Relaxed structures: Fm-3m Al(111) on R-3m Sr3V2O8(0001)

4 cells of Al(111) on 1 of Sr3V2O8(0001), with [1-10] along [1-210]; the film is strained by −0.8% and −0.8% in the plane and +0.8% along its normal. The learned potential PET-MAD placed the film on the substrate, for up to three pairs of terminations. DFT then relaxed up to 6 Å on each side of the interface, with the rest of the substrate held and the rest of the film rigid, and the same atoms of each slab alone.

The interface (24 Al, 24 O, 9 Sr and 6 V atoms), relaxed in r2SCAN+rVV10:
63
Lattice="5.5787 0 0 -2.7894 4.8313 0 0 0 46.08" pbc="T T F"
Sr 5.482 0.011 6.586
O 2.416 0.122 6.827
O 4.235 2.178 7.015
O 1.511 2.726 7.215
V 2.739 1.606 7.598
O -2.598 4.674 8.866
Sr -0.165 3.414 9.003
O 2.885 1.289 9.271
V 5.573 0.002 10.544
O -0.07 1.635 11.039
O 1.397 3.991 11.076
O -1.423 4.078 11.211
Sr 2.789 1.61 11.683
Sr 0 3.221 13.103
O 1.395 0.806 13.701
O 4.183 0.806 13.701
O 2.789 3.22 13.701
V 0 0 14.286
O 0 3.221 15.513
Sr 2.789 1.61 15.749
O 0 0 15.985
V 0 3.221 17.212
O 2.789 0.001 17.797
O 1.395 2.415 17.797
O 4.183 2.415 17.797
Sr 0 0 18.395
Sr 2.789 1.61 19.815
O 1.266 4.119 20.258
O -1.514 3.853 20.41
O 0.197 1.592 20.474
V -0.014 3.227 20.952
O 3.325 1.553 22.34
Sr 2.57 4.708 22.378
O 0.184 3.466 22.611
V 2.702 1.602 23.939
O 1.127 1.007 24.07
O 2.642 3.212 24.413
Sr -0.012 3.078 24.957
O 3.723 0.798 25.162
Al 3.708 0.858 27.044
Al 0.892 0.888 27.852
Al 2.268 3.281 27.858
Al -0.548 3.307 28.044
Al 2.227 0.109 30.241
Al 4.995 0.108 30.19
Al 0.832 2.511 30.226
Al 3.61 2.505 30.243
Al -0.557 1.704 32.555
Al 2.233 1.704 32.555
Al -1.951 4.119 32.555
Al 0.838 4.119 32.555
Al 0.838 0.898 34.87
Al 3.627 0.898 34.87
Al -0.557 3.314 34.87
Al 2.233 3.314 34.87
Al 2.234 0.089 37.18
Al 5.024 0.089 37.18
Al 0.84 2.505 37.18
Al 3.629 2.505 37.18
Al -0.558 1.694 39.509
Al 2.231 1.694 39.509
Al -1.953 4.11 39.509
Al 0.836 4.11 39.509

The slab of R-3m Sr3V2O8(0001) alone (24 O, 9 Sr and 6 V atoms), relaxed in r2SCAN+rVV10:
39
Lattice="5.5787 0 0 -2.7894 4.8313 0 0 0 32" pbc="T T F"
Sr 5.482 0.011 6.835
O 2.416 0.122 7.077
O 4.235 2.178 7.265
O 1.511 2.726 7.465
V 2.739 1.606 7.848
O -2.598 4.674 9.115
Sr -0.165 3.414 9.253
O 2.885 1.289 9.521
V 5.573 0.002 10.793
O -0.07 1.635 11.288
O 1.397 3.991 11.325
O -1.423 4.078 11.46
Sr 2.789 1.61 11.933
Sr 0 3.221 13.353
O 1.395 0.806 13.951
O 4.183 0.806 13.951
O 2.789 3.22 13.951
V 0 0 14.536
O 0 3.221 15.763
Sr 2.789 1.61 15.999
O 0 0 16.235
V 0 3.221 17.462
O 2.789 0.001 18.047
O 1.395 2.415 18.047
O 4.183 2.415 18.047
Sr 0 0 18.645
Sr 2.789 1.61 20.065
O 1.336 4.045 20.544
O 0.061 1.593 20.675
O -1.453 3.958 20.708
V 0.002 3.215 21.204
O 3.111 1.541 22.484
Sr 2.559 4.78 22.738
O 0.232 3.307 22.885
V 2.776 1.564 24.161
O 1.192 1.063 24.556
O 3.033 3.144 24.75
O 3.901 0.539 24.932
Sr -0.052 3.148 25.156

The strained slab of Fm-3m Al(111) alone (24 Al atoms), relaxed in r2SCAN+rVV10:
24
Lattice="5.5787 0 0 -2.7894 4.8313 0 0 0 25.6" pbc="T T F"
Al 0.843 0.891 7.003
Al 3.633 0.891 7.003
Al -0.551 3.306 7.003
Al 2.238 3.306 7.003
Al 2.239 0.084 9.333
Al 5.029 0.084 9.333
Al 0.845 2.499 9.333
Al 3.634 2.499 9.333
Al -0.553 1.695 11.643
Al 2.236 1.695 11.643
Al -1.948 4.111 11.643
Al 0.842 4.111 11.643
Al 0.842 0.89 13.958
Al 3.631 0.89 13.958
Al -0.553 3.305 13.958
Al 2.236 3.305 13.958
Al 2.238 0.08 16.268
Al 5.027 0.08 16.268
Al 0.843 2.496 16.268
Al 3.633 2.496 16.268
Al -0.555 1.685 18.597
Al 2.235 1.685 18.597
Al -1.949 4.101 18.597
Al 0.84 4.101 18.597
